Relaxed crystal structures

C3H6P2O3 (Pmn21), relaxed in r2SCAN+D4:
{"group": "Pmn2_1", "cell": {"a": 8.308, "b": 5.732, "c": 6.31}, "sites": [["C", "2a", 0, 0.0103, 0], ["C", "4b", 0.167, 0.3844, 0.1689], ["H", "4b", 0.1066, 0.9416, 0.9209], ["H", "4b", 0.1737, 0.5707, 0.2017], ["H", "4b", 0.2196, 0.6694, 0.5963], ["P", "2a", 0, 0.0937, 0.4203], ["P", "2a", 0, 0.3319, 0.9809], ["O", "2a", 0, 0.92, 0.2159], ["O", "4b", 0.1524, 0.2627, 0.3699]]}

P4O8 (C2/c), relaxed in PBE+D3:
{"group": "C2/c", "cell": {"a": 9.657, "b": 10.231, "c": 6.859, "beta": 97.89}, "sites": [["P", "8f", 0.1432, 0.3867, 0.3284], ["P", "8f", 0.9611, 0.184, 0.4531], ["O", "8f", 0.2609, 0.4727, 0.3948], ["O", "8f", 0.0956, 0.2935, 0.494], ["O", "8f", 0.1625, 0.2914, 0.1498], ["O", "4e", 0, 0.466, 0.25], ["O", "4e", 0, 0.1159, 0.25]]}

P4O7 (P-1), relaxed in r2SCAN+D4:
{"group": "P-1", "cell": {"a": 7.175, "b": 6.723, "c": 6.558, "alpha": 82.81, "beta": 94.59, "gamma": 87.39}, "sites": [["P", "2i", 0.5187, 0.2708, 0.3295], ["P", "2i", 0.2229, 0.5677, 0.174], ["P", "2i", 0.1428, 0.1984, 0.4389], ["P", "2i", 0.246, 0.1754, 0.0147], ["O", "2i", 0.7152, 0.244, 0.4054], ["O", "2i", 0.378, 0.1879, 0.4889], ["O", "2i", 0.2034, 0.4201, -0.0092], ["O", "2i", 0.4652, 0.1661, 0.13], ["O", "2i", 0.116, 0.439, 0.3511], ["O", "2i", 0.4461, 0.4985, 0.2618], ["O", "2i", 0.1349, 0.1049, 0.2175]]}

H3PO (R3m), relaxed in r2SCAN+D4:
{"group": "R3m", "cell": {"a": 6.765, "c": 4.308}, "sites": [["P", "3a", 0, 0, 0], ["O", "3a", 0, 0, 0.3466], ["H", "9b", 0.1087, 0.2174, 0.8636]]}

CH5PO (P21/m), relaxed in r2SCAN+D4:
{"group": "P2_1/m", "cell": {"a": 4.604, "b": 6.192, "c": 5.297, "beta": 94.26}, "sites": [["P", "2e", 0.1832, 0.25, 0.2244], ["O", "2e", 0.8575, 0.25, 0.184], ["C", "2e", 0.321, 0.25, 0.5496], ["H", "4f", 0.3152, 0.0719, 0.114], ["H", "2e", 0.5582, 0.25, 0.5586], ["H", "4f", 0.2451, 0.1054, 0.6428]]}

P4O7 (Cc), relaxed in r2SCAN+D4:
{"group": "Cc", "cell": {"a": 9.537, "b": 10.05, "c": 6.731, "beta": 98.23}, "sites": [["P", "4a", 0.142, 0.3905, 0.329], ["P", "4a", 0.8461, 0.3925, 0.1684], ["P", "4a", 0.9607, 0.1864, 0.4602], ["P", "4a", 0.0356, 0.1846, 0.0488], ["O", "4a", 0.2621, 0.4757, 0.3955], ["O", "4a", 0.0977, 0.2954, 0.4977], ["O", "4a", 0.9026, 0.2913, 0.0067], ["O", "4a", 0.1603, 0.2928, 0.1501], ["O", "4a", 0.8387, 0.2926, 0.3581], ["O", "4a", -0.0007, 0.469, 0.2509], ["O", "4a", 0.0023, 0.1154, 0.2569]]}

H4P2O3 (C2), relaxed in r2SCAN+D4:
{"group": "C2", "cell": {"a": 11.127, "b": 4.398, "c": 4.576, "beta": 110.55}, "sites": [["P", "4c", 0.1297, 0.847, 0.228], ["O", "4c", 0.1558, 0.9055, 0.5624], ["O", "2a", 0, 0.0077, 0], ["H", "4c", 0.1076, 0.543, 0.1329], ["H", "4c", 0.2218, 0.9611, 0.116]]}
